Relaxed crystal structures

Ba2CaRuO6 (Fm-3m), relaxed in r2SCAN:
{"group": "Fm-3m", "cell": {"a": 8.343}, "sites": [["Ba", "8c", 0.25, 0.25, 0.25], ["Ca", "4b", 0.5, 0.5, 0.5], ["Ru", "4a", 0, 0, 0], ["O", "24e", 0.2293, 0, 0]]}

Ba2AgRuO6 (C2/m), relaxed in r2SCAN:
{"group": "C2/m", "cell": {"a": 10.229, "b": 5.81, "c": 10.238, "beta": 109.04}, "sites": [["Ag", "2a", 0, 0, 0], ["Ag", "2d", 0, 0.5, 0.5], ["Ba", "4i", 0.1087, 0, 0.3575], ["Ba", "4i", 0.3629, 0, 0.1068], ["Ru", "4i", 0.26, 0, 0.7352], ["O", "4i", 0.1573, 0, 0.853], ["O", "4i", 0.4124, 0, 0.6731], ["O", "8j", 0.1231, 0.2459, 0.122], ["O", "8j", 0.1612, 0.2266, 0.6169]]}

Sr2CuRuO6 (P4/mbm), relaxed in r2SCAN:
{"group": "P4/mbm", "cell": {"a": 5.378, "c": 8.156}, "sites": [["Sr", "4f", 0, 0.5, 0.2224], ["Cu", "2a", 0, 0, 0], ["Ru", "2b", 0, 0, 0.5], ["O", "4e", 0, 0, 0.2623], ["O", "4g", 0.2542, 0.7542, 0], ["O", "4h", 0.1923, 0.6923, 0.5]]}

Ba2CuRuO6 (P4/mmm), relaxed in r2SCAN:
{"group": "P4/mmm", "cell": {"a": 3.869, "c": 8.765}, "sites": [["Ba", "2h", 0.5, 0.5, 0.2298], ["Cu", "1a", 0, 0, 0], ["Ru", "1b", 0, 0, 0.5], ["O", "2g", 0, 0, 0.281], ["O", "2f", 0, 0.5, 0], ["O", "2e", 0, 0.5, 0.5]]}

Sr2CuRuO6 (P21/m), relaxed in r2SCAN:
{"group": "P2_1/m", "cell": {"a": 5.495, "b": 7.829, "c": 5.515, "beta": 89.77}, "sites": [["Sr", "2e", 0.0133, 0.25, 0.5031], ["Sr", "2e", 0.5195, 0.25, 0.0036], ["Cu", "2a", 0, 0, 0], ["Ru", "2d", 0.5, 0, 0.5], ["O", "2e", 0.4925, 0.25, 0.5416], ["O", "2e", 1.0023, 0.25, 0.9632], ["O", "4f", 0.2848, 0.017, 0.2276], ["O", "4f", 0.775, 0.0225, 0.2832]]}

Ba2AgRuO6 (Pmc21), relaxed in r2SCAN:
{"group": "Pmc2_1", "cell": {"a": 9.033, "b": 5.6, "c": 5.624}, "sites": [["Ag", "2a", 0, 0.2501, 0], ["Ba", "4c", 0.2399, 0.2499, 0.4995], ["Ru", "2b", 0.5, 0.2485, 0.0186], ["O", "2a", 0, 0.0505, 0.3], ["O", "2a", 0, 0.4495, 0.6996], ["O", "2b", 0.5, 0.0341, 0.7013], ["O", "2b", 0.5, 0.4574, 0.2806], ["O", "4c", 0.2911, 0.2506, 0.9859]]}

Sr2CoRuO6 (P4/mbm), relaxed in r2SCAN:
{"group": "P4/mbm", "cell": {"a": 5.372, "c": 8.167}, "sites": [["Sr", "4f", 0, 0.5, 0.2296], ["Co", "2a", 0, 0, 0], ["Ru", "2b", 0, 0, 0.5], ["O", "4e", 0, 0, 0.2626], ["O", "4g", 0.2536, 0.7536, 0], ["O", "4h", 0.1849, 0.6849, 0.5]]}

Ca2CuRuO6 (P21/c), relaxed in r2SCAN:
{"group": "P2_1/c", "cell": {"a": 7.699, "b": 5.328, "c": 5.409, "beta": 90.14}, "sites": [["Ca", "4e", 0.219, 0.0133, 0.4538], ["Cu", "2a", 0, 0, 0], ["Ru", "2b", 0.5, 0, 0], ["O", "4e", 0.2616, 0.9094, 1.0221], ["O", "4e", 0.0354, 0.2853, 0.2161], ["O", "4e", 0.4447, 0.2958, 0.2068]]}

Sr2NiRuO6 (P4/mbm), relaxed in r2SCAN:
{"group": "P4/mbm", "cell": {"a": 5.421, "c": 7.907}, "sites": [["Sr", "4f", 0, 0.5, 0.2229], ["Ni", "2a", 0, 0, 0], ["Ru", "2b", 0, 0, 0.5], ["O", "4e", 0, 0, 0.2558], ["O", "4g", 0.258, 0.758, 0], ["O", "4h", 0.1906, 0.6906, 0.5]]}

Ba2CuRuO6 (P63/mmc), relaxed in r2SCAN:
{"group": "P6_3/mmc", "cell": {"a": 5.7, "c": 18.906}, "sites": [["Ba", "2a", 0, 0, 0], ["Ba", "4f", "1/3", "2/3", 0.122], ["Ba", "2d", "1/3", "2/3", 0.75], ["Cu", "4f", "1/3", "2/3", 0.5545], ["Ru", "4e", 0, 0, 0.1765], ["O", "6g", 0.5, 0, 0], ["O", "12k", 0.834, 0.668, 0.1267], ["O", "6h", 0.1483, 0.2966, 0.25]]}

Ba2CuRuO6 (P63/mmc), relaxed in r2SCANh:
{"group": "P6_3/mmc", "cell": {"a": 5.678, "c": 18.793}, "sites": [["Ba", "2a", 0, 0, 0], ["Ba", "2c", "1/3", "2/3", 0.25], ["Ba", "4f", "1/3", "2/3", 0.6227], ["Cu", "4f", "1/3", "2/3", 0.0554], ["Ru", "4e", 0, 0, 0.1767], ["O", "6g", 0.5, 0, 0], ["O", "6h", 0.8514, 0.7028, 0.25], ["O", "12k", 0.1662, 0.3324, 0.1259]]}

Ba2CoRuO6 (P63/mmc), relaxed in r2SCAN:
{"group": "P6_3/mmc", "cell": {"a": 5.724, "c": 18.755}, "sites": [["Ba", "2a", 0, 0, 0], ["Ba", "4f", "1/3", "2/3", 0.1263], ["Ba", "2d", "1/3", "2/3", 0.75], ["Co", "4f", "1/3", "2/3", 0.5517], ["Ru", "4e", 0, 0, 0.1769], ["O", "6g", 0.5, 0, 0], ["O", "12k", 0.8352, 0.6704, 0.1247], ["O", "6h", 0.15, 0.3, 0.25]]}

Sr2CoRuO6 (P4/mbm), relaxed in PBEsol:
{"group": "P4/mbm", "cell": {"a": 5.304, "c": 8.126}, "sites": [["Sr", "4f", 0, 0.5, 0.2273], ["Co", "2a", 0, 0, 0], ["Ru", "2b", 0, 0, 0.5], ["O", "4e", 0, 0, 0.258], ["O", "4g", 0.2538, 0.7538, 0], ["O", "4h", 0.1869, 0.6869, 0.5]]}

Sr2CoRuO6 (C2), relaxed in r2SCAN:
{"group": "C2", "cell": {"a": 9.682, "b": 5.458, "c": 9.747, "beta": 111.36}, "sites": [["Sr", "2a", 0, 0, 0], ["Sr", "2b", 0, 0.498, 0.5], ["Sr", "4c", 0.2466, 0.4985, 0.2413], ["Co", "4c", 0.1259, 0.5018, 0.8854], ["Ru", "4c", 0.1235, 0.001, 0.3708], ["O", "2a", 0, 0.4987, 0], ["O", "2b", 0, 0.0194, 0.5], ["O", "4c", 0.0168, 0.7178, 0.2793], ["O", "4c", 0.0176, 0.2145, 0.7657], ["O", "4c", 0.2346, 0.2925, 0.4769], ["O", "4c", 0.2369, 0.7599, 0.9792], ["O", "4c", 0.2424, 0.9871, 0.2529]]}

Sr2CoRuO6 (C2/m), relaxed in r2SCAN:
{"group": "C2/m", "cell": {"a": 9.527, "b": 5.572, "c": 9.685, "beta": 107.58}, "sites": [["Sr", "4i", 0.1268, 0, 0.3993], ["Sr", "4i", 0.2987, 0, 0.8587], ["Co", "2a", 0, 0, 0], ["Co", "2d", 0, 0.5, 0.5], ["Ru", "4i", 0.3889, 0, 0.2291], ["O", "4i", 0.1763, 0, 0.1521], ["O", "4i", 0.4047, 0, 0.6469], ["O", "8j", 0.0831, 0.257, 0.8979], ["O", "8j", 0.1261, 0.2665, 0.6188]]}
